Relaxed structures: Mo on InGaAs2(001)

The contact is strained to fit the semiconductor's face, in one or more orientations, and the learned potential PET-MAD chose the terminations. DFT then relaxed each cell, with the semiconductor's middle held.

A periodic cell with two interfaces (As42Ga19In20Mo72), relaxed in r2SCAN:
153
Lattice="4.1541 8.3083 0 -8.3083 4.1541 0 4.8518 0.8005 36.8767" pbc="T T T"
Ga 0 0 0
Ga -4.154 4.154 0
Ga 0 4.154 0
Ga -4.154 8.308 0
Ga 0 8.308 0
As -6.231 4.154 1.363
As -2.077 4.154 1.363
As 2.077 4.154 1.363
As -2.077 8.308 1.363
As 2.077 8.308 1.363
In -2.077 2.077 2.96
In -6.231 6.231 2.96
In -2.077 6.231 2.96
In 2.077 6.231 2.96
In -2.077 10.385 2.96
As 0 2.077 4.557
As -4.154 6.231 4.557
As 0 6.231 4.557
As -4.154 10.385 4.557
As 0 10.385 4.557
Ga -4.154 4.154 5.92
Ga 0 4.154 5.92
Ga -4.154 8.308 5.92
Ga 0 8.308 5.92
Ga 4.154 8.308 5.92
As -2.078 4.158 7.235
As -6.235 4.092 7.326
As 2.095 4.208 7.292
As 2.064 8.323 7.311
As -2.069 8.352 7.349
In -5.434 6.226 8.634
In -2.577 6.22 8.825
In -2.415 2.131 8.887
In 2.632 6.273 8.885
In -2.257 10.387 9.114
As 0.098 9.2 10.946
Ga 4.175 7.142 11.002
As -0.882 1.868 11.082
As 2.121 2.971 11.103
As -5.056 4.046 11.099
Ga -1.936 5.012 11.086
As 1.002 6.029 11.106
As -3.119 8.193 11.189
Mo -1.948 10.256 12.197
Mo -3.047 2.917 12.278
Mo -0.972 7.194 12.332
Mo 2.079 8.174 12.346
Mo 1.167 0.883 12.358
Mo 0.11 3.938 12.387
Mo 3.122 4.991 12.371
Mo -4.111 6.096 12.431
Mo 0.052 9.191 13.84
Mo -0.985 1.898 13.877
Mo 2.166 2.938 13.912
Mo -5.106 3.986 13.87
Mo -2.015 5.061 13.89
Mo 1.09 6.093 13.89
Mo 4.218 7.12 13.865
Mo -3.046 8.178 13.903
Mo -2.003 10.234 15.341
Mo 1.115 0.88 15.38
Mo -3.049 2.956 15.357
Mo 0.072 3.999 15.377
Mo 3.189 5.047 15.377
Mo -4.078 6.078 15.414
Mo -0.969 7.125 15.382
Mo 2.144 8.154 15.376
Mo 2.149 2.963 16.909
Mo -2.004 5.042 16.92
Mo 1.107 6.084 16.907
Mo 4.224 7.118 16.908
Mo -3.04 8.161 16.918
Mo 0.069 9.198 16.893
Mo 3.186 10.232 16.905
Mo -0.967 12.309 16.908
Mo 0.069 4.002 18.435
Mo 3.19 5.044 18.438
Mo 2.15 8.159 18.438
Mo 5.263 9.19 18.445
Mo -2.005 10.237 18.445
Mo 1.113 11.273 18.427
Mo -4.076 6.076 18.459
Mo -0.967 7.118 18.459
Mo 2.153 2.962 19.981
Mo -2.002 5.039 19.986
Mo 1.107 6.085 19.981
Mo 4.226 7.121 19.981
Mo -3.04 8.159 19.992
Mo 0.074 9.197 19.991
Mo 3.18 10.233 19.978
Mo -0.966 12.309 19.989
Mo 0.066 4.004 21.487
Mo 3.19 5.052 21.495
Mo -4.075 6.08 21.513
Mo -0.965 7.122 21.548
Mo 2.142 8.159 21.499
Mo 5.273 9.202 21.51
Mo -1.992 10.238 21.544
Mo 1.115 11.273 21.488
Mo 2.18 2.989 22.982
Mo -2.01 5.05 23.025
Mo 1.108 6.076 23
Mo 4.221 7.091 23.014
Mo -3.042 8.184 23.038
Mo 0.051 9.192 23.036
Mo 3.182 10.225 23.002
Mo -0.941 12.295 23.023
Mo 0.143 4.018 24.456
Mo -4.088 6.159 24.524
Mo 2.1 8.097 24.497
Mo 5.336 9.156 24.5
Mo 1.059 11.235 24.481
Mo 3.225 5.062 24.554
Mo -0.977 7.158 24.67
Mo -2.002 10.264 24.699
As 2.059 2.909 25.762
As 1.052 6.034 25.762
As 4.209 7.248 25.814
As -3.059 8.172 25.832
Ga 3.22 10.139 25.821
As -0.855 12.43 25.821
Ga -1.991 4.927 25.875
As 0.153 9.196 25.87
In -1.328 6.697 27.814
In -1.454 10.747 27.865
In 2.707 11.438 28.017
In 2.79 6.362 28.122
In 2.8 3.522 28.261
As 0.669 7.038 29.547
As 0.647 2.896 29.616
As 4.955 2.856 29.562
As 4.878 7.029 29.595
As 0.608 11.167 29.557
Ga -3.456 4.955 30.957
Ga 0.698 4.955 30.957
Ga 4.852 4.955 30.957
Ga 0.698 9.109 30.957
Ga 4.852 9.109 30.957
As -1.379 4.955 32.319
As 2.775 4.955 32.319
As -1.379 9.109 32.319
As 2.775 9.109 32.319
As 6.929 9.109 32.319
In 2.775 2.878 33.917
In -1.379 7.032 33.917
In 2.775 7.032 33.917
In 6.929 7.032 33.917
In 2.775 11.186 33.917
As 0.698 2.878 35.514
As 4.852 2.878 35.514
As 0.698 7.032 35.514
As 4.852 7.032 35.514
As 0.698 11.186 35.514

A periodic cell with two interfaces (As47Ga22In20Mo72), relaxed in r2SCAN:
161
Lattice="4.1541 8.3083 0 -8.3083 4.1541 0 -3.7825 1.3863 38.3865" pbc="T T T"
Ga 0 0 0
Ga -4.154 4.154 0
Ga 0 4.154 0
Ga -4.154 8.308 0
Ga 0 8.308 0
As -6.231 4.154 1.363
As -2.077 4.154 1.363
As -6.231 8.308 1.363
As -2.077 8.308 1.363
As 2.077 8.308 1.363
In -2.077 2.077 2.96
In -6.231 6.231 2.96
In -2.077 6.231 2.96
In 2.077 6.231 2.96
In -2.077 10.385 2.96
As -4.154 2.077 4.557
As 0 2.077 4.557
As -4.154 6.231 4.557
As 0 6.231 4.557
As -4.154 10.385 4.557
Ga -8.308 4.154 5.92
Ga -4.154 4.154 5.92
Ga 0 4.154 5.92
Ga -4.154 8.308 5.92
Ga 0 8.308 5.92
As -6.196 4.166 7.226
As -6.237 8.353 7.25
As -2.094 4.208 7.33
As 2.07 8.279 7.264
As -2.116 8.305 7.441
In -6.915 6.246 8.611
In -1.454 2.063 8.727
In -6.086 10.384 8.925
In -2.554 10.519 8.879
In -2.18 6.208 9.145
As 0.361 6.523 11.004
Ga -3.665 11.896 11.036
As -0.92 3.719 11.184
Ga -3.675 5.171 11.166
As -6.349 6.371 11.203
As 1.957 9.206 11.158
As -4.875 9.271 11.152
As -0.993 10.517 11.164
Mo -7.098 8.567 12.48
Mo -2.977 2.984 12.57
Mo -1.53 5.826 12.64
Mo -0.121 8.551 12.627
Mo -5.774 11.252 12.64
Mo -5.712 4.339 12.661
Mo -8.471 5.788 12.666
Mo -4.374 7.225 12.711
Mo -2.934 9.86 12.751
Mo -0.876 3.709 14.119
Mo -3.639 5.089 14.146
Mo -6.41 6.463 14.17
Mo 0.503 6.459 14.183
Mo -2.254 7.842 14.203
Mo -5.04 9.215 14.211
Mo 1.899 9.234 14.164
Mo -0.863 10.609 14.195
Mo -3.644 11.981 14.168
Mo -2.949 3.006 15.759
Mo -5.716 4.382 15.783
Mo -8.487 5.772 15.774
Mo -1.568 5.768 15.787
Mo -4.336 7.144 15.808
Mo -0.182 8.541 15.787
Mo -7.107 8.55 15.765
Mo -2.945 9.913 15.817
Mo -5.718 11.308 15.782
Mo -2.249 0.927 17.328
Mo -5.019 2.31 17.344
Mo -7.796 3.695 17.34
Mo -0.87 3.69 17.315
Mo -3.641 5.076 17.336
Mo -6.422 6.459 17.333
Mo 0.515 6.458 17.347
Mo -2.254 7.845 17.346
Mo -5.034 9.229 17.363
Mo -2.945 3 18.957
Mo -5.724 4.389 18.967
Mo -8.487 5.765 18.987
Mo -1.562 5.767 18.975
Mo -4.341 7.158 18.989
Mo -7.104 8.535 18.976
Mo -0.171 8.539 18.969
Mo -2.952 9.929 18.99
Mo -5.717 11.308 18.988
Mo -2.26 0.915 20.535
Mo -5.021 2.312 20.517
Mo -7.793 3.693 20.529
Mo -0.87 3.692 20.517
Mo -3.635 5.085 20.524
Mo -6.404 6.462 20.536
Mo 0.51 6.454 20.54
Mo -2.258 7.844 20.515
Mo -5.024 9.231 20.55
Mo -2.941 2.988 22.107
Mo -5.689 4.391 22.138
Mo -4.321 7.165 22.149
Mo -0.169 8.549 22.117
Mo -2.937 9.936 22.136
Mo -8.482 5.758 22.161
Mo -1.566 5.769 22.152
Mo -7.101 8.534 22.15
Mo -5.728 11.305 22.18
Mo -4.944 2.323 23.624
Mo -7.786 3.691 23.639
Mo -2.229 7.888 23.595
Mo -2.306 0.924 23.733
Mo -3.643 5.088 23.728
Mo -6.358 6.488 23.68
Mo -9.252 7.779 23.66
Mo -5.026 9.237 23.731
Mo -7.79 10.616 23.746
As -7.198 8.5 25.002
As -8.452 5.725 25.081
As -4.191 7.204 25.113
As -0.275 8.403 25.145
As -5.646 11.312 25.129
As -2.996 3.151 25.235
Ga -5.831 4.36 25.299
Ga -2.802 9.995 25.34
Ga -3.521 5.386 26.694
Ga -7.816 10.152 26.749
Ga 0.467 9.788 27.151
As -5.76 5.395 27.693
As -5.627 9.788 27.818
As -1.893 9.76 27.816
As -9.754 5.462 27.951
As -1.535 5.553 28.015
In -5.909 7.65 29.313
In -5.899 3.498 29.486
In -1.775 7.697 29.521
In -9.983 7.513 29.559
In -5.874 11.717 29.565
As -3.804 3.459 31.093
As -7.882 7.601 31.098
As -3.873 7.611 31.067
As -7.978 11.784 31.114
As -3.782 11.775 31.136
Ga -7.937 5.54 32.466
Ga -3.783 5.54 32.466
Ga -7.937 9.695 32.466
Ga -3.783 9.695 32.466
Ga 0.372 9.695 32.466
As -10.014 5.54 33.829
As -5.86 5.54 33.829
As -1.705 5.54 33.829
As -5.86 9.695 33.829
As -1.705 9.695 33.829
In -5.86 3.463 35.427
In -10.014 7.618 35.427
In -5.86 7.618 35.427
In -1.705 7.618 35.427
In -5.86 11.772 35.427
As -3.783 3.463 37.024
As -7.937 7.618 37.024
As -3.783 7.618 37.024
As -7.937 11.772 37.024
As -3.782 11.772 37.024

A periodic cell with two interfaces (As60Ga30In24Mo90), relaxed in r2SCAN:
204
Lattice="-8.3083 0 0 -4.1541 -12.4624 0 -2.2033 3.9125 40.9241" pbc="T T T"
Ga -8.308 -8.308 0
Ga -4.154 -8.308 0
Ga -8.308 -4.154 0
Ga -4.154 -4.154 0
Ga -4.154 0 0
Ga 0 0 0
As -10.385 -8.308 1.363
As -6.231 -8.308 1.363
As -6.231 -4.154 1.363
As -2.077 -4.154 1.363
As -6.231 0 1.363
As -2.077 0 1.363
In -10.385 -10.385 2.96
In -6.231 -10.385 2.96
In -10.385 -6.231 2.96
In -6.231 -6.231 2.96
In -6.231 -2.077 2.96
In -2.077 -2.077 2.96
As -8.308 -10.385 4.557
As -4.154 -10.385 4.557
As -8.308 -6.231 4.557
As -4.154 -6.231 4.557
As -8.308 -2.077 4.557
As -4.154 -2.077 4.557
Ga -8.308 -8.308 5.92
Ga -4.154 -8.308 5.92
Ga -8.308 -4.154 5.92
Ga -4.154 -4.154 5.92
Ga -8.308 0 5.92
Ga -4.154 0 5.92
As -10.396 -8.307 7.238
As -6.221 -8.314 7.237
As -6.25 -4.134 7.312
As -2.054 -4.105 7.305
As -6.221 -0.023 7.325
As -2.093 -0.049 7.323
In -6.303 -10.375 8.829
In -6.191 -6.264 8.85
In -10.309 -6.237 8.817
In -10.416 -10.351 8.856
In -6.239 -2.086 8.986
In -2.085 -2.087 9.033
As -12.537 -10.453 10.402
As -8.267 -6.559 10.441
As -4.067 -5.763 10.354
As -8.348 -10.089 10.451
As -8.295 -2.12 10.68
As -4.187 -2.065 10.674
Ga -4.152 -8.106 10.885
Ga -8.081 -4.407 11.485
Ga -4.403 0.218 11.485
Ga -8.313 -8.326 12.367
Ga -4.171 -3.205 12.948
Ga -8.327 -0.978 12.948
As -10.889 -8.492 13.002
As -5.753 -8.237 12.99
Mo -3.83 -6.161 13.011
Mo -12.809 -10.548 13.06
As -9.855 -4.856 13.129
As -6.175 -4.78 13.089
As -6.309 0.561 13.088
As -2.639 0.627 13.151
Mo -10.279 -6.669 15.036
Mo -6.361 -10.013 15.066
Mo -9.373 -9.105 15.074
Mo -4.165 -8.34 15.1
Mo -7.251 -7.567 15.066
Mo -8.07 -5.036 15.095
Mo -2.832 -4.114 15.148
Mo -8.88 -2.536 15.111
Mo -3.581 -1.671 15.097
Mo -4.406 0.826 15.12
Mo -5.055 -5.83 15.241
Mo -5.831 -3.296 15.205
Mo -6.629 -0.913 15.2
Mo -9.638 -0.097 15.165
Mo -11.564 -10.85 15.262
Mo -10.92 -8.746 17.347
Mo -11.767 -6.258 17.345
Mo -10.388 -2.102 17.342
Mo -13.171 -10.418 17.355
Mo -7.88 -9.583 17.361
Mo -5.706 -7.928 17.35
Mo -8.748 -7.082 17.352
Mo -6.55 -5.439 17.398
Mo -9.598 -4.613 17.352
Mo -4.34 -3.751 17.388
Mo -7.375 -2.96 17.363
Mo -5.096 -1.245 17.375
Mo -8.134 -0.454 17.4
Mo -2.881 0.403 17.365
Mo -5.925 1.225 17.406
Mo -6.37 -9.995 19.617
Mo -9.403 -9.163 19.625
Mo -12.466 -8.34 19.602
Mo -7.217 -7.513 19.617
Mo -10.251 -6.68 19.608
Mo -5.001 -5.842 19.61
Mo -8.034 -5.005 19.609
Mo -11.074 -4.181 19.598
Mo -5.819 -3.347 19.61
Mo -8.871 -2.525 19.615
Mo -3.601 -1.683 19.622
Mo -6.648 -0.871 19.624
Mo -9.685 -0.033 19.622
Mo -4.419 0.811 19.623
Mo -7.462 1.638 19.624
Mo -7.891 -9.576 21.881
Mo -10.943 -8.754 21.877
Mo -5.673 -7.914 21.86
Mo -8.711 -7.071 21.872
Mo -11.761 -6.253 21.853
Mo -6.517 -5.43 21.85
Mo -9.564 -4.591 21.851
Mo -4.299 -3.751 21.856
Mo -7.347 -2.927 21.884
Mo -10.385 -2.1 21.877
Mo -5.113 -1.268 21.865
Mo -8.181 -0.445 21.882
Mo -2.916 0.374 21.903
Mo -5.954 1.203 21.902
Mo -9.007 2.035 21.884
Mo -6.354 -10.004 24.087
Mo -9.418 -9.146 24.123
Mo -12.444 -8.367 24.088
Mo -7.177 -7.484 24.14
Mo -10.256 -6.671 24.071
Mo -5.014 -5.818 24.054
Mo -11.056 -4.175 24.096
Mo -5.827 -3.338 24.085
Mo -8.901 -2.518 24.105
Mo -4.407 0.784 24.12
Mo -7.434 1.626 24.121
Mo -8.04 -4.997 24.153
Mo -3.608 -1.734 24.167
Mo -6.637 -0.881 24.175
Mo -9.688 -0.03 24.187
Mo -11.85 -6.294 26.166
Mo -7.87 -9.631 26.275
Mo -10.915 -8.699 26.321
Mo -5.64 -7.884 26.27
Mo -6.42 -5.129 26.335
Mo -9.665 -4.658 26.342
As -4.152 -3.747 26.306
Mo -8.176 -0.441 26.325
Mo -2.906 0.324 26.342
Mo -8.949 2.09 26.345
Mo -8.644 -7.069 26.396
As -7.656 -2.905 26.39
Mo -5.239 -1.325 26.35
Mo -5.896 1.168 26.352
Mo -10.357 -2.141 26.531
As -6.842 -6.794 28.221
As -10.44 -6.463 28.227
As -2.336 2.023 28.247
As -7.32 2.138 28.33
Ga -9.204 -8.917 28.419
Ga -10.481 -0.701 28.831
Ga -6.265 -0.295 28.8
Ga -10.316 -3.695 28.877
Ga -6.255 -4.406 28.981
Ga -6.232 -8.585 29.936
As -4.128 -4.32 30.282
As -8.403 -0.295 30.28
As -4.244 -0.317 30.322
As -8.348 -4.231 30.371
As -12.266 -8.52 30.545
As -8.523 -8.619 30.733
In -12.573 -6.372 32.011
In -8.496 -6.297 32.012
In -4.31 -2.331 31.999
In -8.433 1.783 31.991
In -8.397 -2.236 32.057
In -4.289 1.613 32.111
As -6.376 -6.443 33.599
As -10.521 -2.313 33.616
As -10.486 1.81 33.645
As -10.528 -6.438 33.655
As -6.338 -2.314 33.661
As -6.389 1.796 33.656
Ga -10.512 -8.55 35.004
Ga -6.357 -8.55 35.004
Ga -10.512 -4.396 35.004
Ga -6.357 -4.396 35.004
Ga -10.512 -0.242 35.004
Ga -6.357 -0.242 35.004
As -12.589 -8.55 36.367
As -8.435 -8.55 36.367
As -12.589 -4.396 36.367
As -8.434 -4.396 36.367
As -8.434 -0.242 36.367
As -4.28 -0.242 36.367
In -12.589 -6.473 37.964
In -8.434 -6.473 37.964
In -8.434 -2.319 37.964
In -4.28 -2.319 37.964
In -8.434 1.835 37.964
In -4.28 1.835 37.964
As -10.512 -6.473 39.561
As -6.357 -6.473 39.561
As -10.512 -2.319 39.561
As -6.357 -2.319 39.561
As -10.512 1.835 39.561
As -6.357 1.835 39.561

A periodic cell with two interfaces (As51Ga25In20Mo73), relaxed in r2SCAN:
169
Lattice="4.1541 8.3083 0 -8.3083 4.1541 0 3.3864 -2.4238 41.0262" pbc="T T T"
Ga 0 0 0
Ga -4.154 4.154 0
Ga 0 4.154 0
Ga -4.154 8.308 0
Ga 0 8.308 0
As -6.231 4.154 1.363
As -2.077 4.154 1.363
As 2.077 4.154 1.363
As -2.077 8.308 1.363
As 2.077 8.308 1.363
In -2.077 2.077 2.96
In -6.231 6.231 2.96
In -2.077 6.231 2.96
In 2.077 6.231 2.96
In -2.077 10.385 2.96
As -4.154 2.077 4.557
As 0 2.077 4.557
As -4.154 6.231 4.557
As 0 6.231 4.557
As -4.154 10.385 4.557
Ga 0 0 5.92
Ga -4.154 4.154 5.92
Ga 0 4.154 5.92
Ga -4.154 8.308 5.92
Ga 0 8.308 5.92
As -6.237 4.133 7.291
As 2.092 4.149 7.27
As -2.067 4.203 7.291
As 2.078 8.271 7.278
As -2.085 8.367 7.302
In -2.236 2.086 8.816
In -6.234 6.229 8.87
In 2.246 6.186 8.912
In -2.035 6.302 8.91
In -2.183 10.416 8.991
As -0.107 1.59 10.292
As 0.177 6.177 10.504
As -4.133 6.296 10.493
As -0.078 10.178 10.5
As 4.139 5.964 10.776
Ga -0.042 3.858 11.04
Ga -4.185 4.069 11.456
Ga -4.042 7.987 12.374
Ga 3.942 7.416 12.826
As -2.098 3.986 12.853
Ga 1.145 6.482 12.921
As 1.335 9.231 12.946
Mo -0.405 1.855 12.961
As 1.722 3.784 12.983
As -6.158 4.949 13.081
As -1.592 6.611 13.129
As -1.969 9.838 13.143
Mo -2.932 7.96 14.944
Mo -2.123 2.465 15.027
Mo -5.282 6.631 14.973
Mo 2.399 7.96 15.015
Mo -0.338 9.365 15.017
Mo -4.912 3.825 15.102
Mo 0.249 3.803 15.12
Mo 2.648 5.309 15.052
Mo -3.187 10.706 15.148
Mo 0.594 1.002 15.17
Mo -2.532 5.159 15.157
Mo -0.149 6.622 15.225
Mo 2.039 0.356 17.243
Mo 1.648 3.131 17.208
Mo 4.055 4.513 17.189
Mo 0.986 8.684 17.247
Mo -0.78 1.729 17.282
Mo -3.541 3.101 17.257
Mo -1.142 4.508 17.279
Mo -3.901 5.92 17.256
Mo 1.327 5.91 17.263
Mo -1.482 7.314 17.274
Mo 3.73 7.286 17.281
Mo -1.798 10.026 17.26
Mo 3.043 2.438 19.443
Mo -4.924 3.814 19.433
Mo 0.273 3.811 19.447
Mo -2.499 5.212 19.444
Mo 2.689 5.201 19.441
Mo 5.125 6.587 19.444
Mo 2.35 7.97 19.445
Mo 0.622 1.061 19.461
Mo -2.161 2.442 19.461
Mo -0.088 6.59 19.46
Mo -2.861 7.986 19.46
Mo -0.415 9.35 19.454
Mo 1.653 3.136 21.645
Mo 4.081 4.499 21.649
Mo 1.313 5.893 21.649
Mo 2.011 0.366 21.652
Mo -0.764 1.736 21.657
Mo -3.534 3.112 21.651
Mo -1.116 4.525 21.666
Mo -3.894 5.891 21.668
Mo -1.454 7.284 21.65
Mo 3.731 7.261 21.663
Mo 0.959 8.66 21.655
Mo -1.803 10.05 21.677
Mo 0.601 1.059 23.838
Mo -2.137 2.415 23.846
Mo 0.251 3.806 23.833
Mo -2.52 5.191 23.826
Mo 5.141 6.591 23.828
Mo 2.368 7.973 23.837
Mo 3.052 2.429 23.882
Mo -4.926 3.814 23.868
Mo 2.679 5.194 23.889
Mo -0.063 6.593 23.889
Mo -2.848 7.969 23.889
Mo -0.433 9.353 23.881
Mo 1.311 5.886 25.927
Mo 1.951 0.315 25.965
Mo -3.475 3.148 25.965
Mo 1.605 3.115 26.044
Mo -1.17 4.535 26.02
Mo 4.134 4.629 26.033
Mo -1.504 7.155 26.027
Mo 3.779 7.254 26.016
Mo -0.758 1.736 26.064
Mo -3.926 5.873 26.059
Mo 1.004 8.674 26.053
Mo -1.781 10.06 26.064
As 3.336 3.24 27.929
As -0.712 8.528 27.935
As 0 3.466 27.983
As -4.921 3.797 27.955
As 2.624 8.317 27.981
Ga -0.975 5.902 28.556
Ga 3.578 5.869 28.557
Ga -0.767 1.739 29.502
Ga 3.4 1.51 29.61
Ga -4.942 1.943 29.623
As 1.305 5.885 30.081
As -2.671 5.845 30.522
As 5.281 5.925 30.526
As 1.29 1.634 30.812
As -2.825 1.827 30.814
In 1.337 3.992 31.993
In 1.284 7.777 31.994
In 5.462 3.808 32.101
In 1.234 -0.471 32.317
In -2.768 3.933 32.316
As 3.372 3.82 33.698
As -0.753 7.949 33.696
As 3.387 -0.347 33.783
As -0.645 3.834 33.767
As 3.265 7.936 33.768
Ga -0.768 1.73 35.106
Ga 3.386 1.73 35.106
Ga -0.768 5.884 35.106
Ga 3.386 5.884 35.106
Ga -0.768 10.039 35.106
As -2.845 1.73 36.469
As 1.309 1.73 36.469
As -2.845 5.884 36.469
As 1.309 5.884 36.469
As 5.463 5.884 36.469
In 1.309 -0.347 38.066
In -2.845 3.807 38.066
In 1.309 3.807 38.066
In 5.463 3.807 38.066
In 1.309 7.962 38.066
As 3.386 -0.347 39.664
As -0.768 3.807 39.664
As 3.386 3.807 39.664
As -0.768 7.962 39.664
As 3.386 7.962 39.664
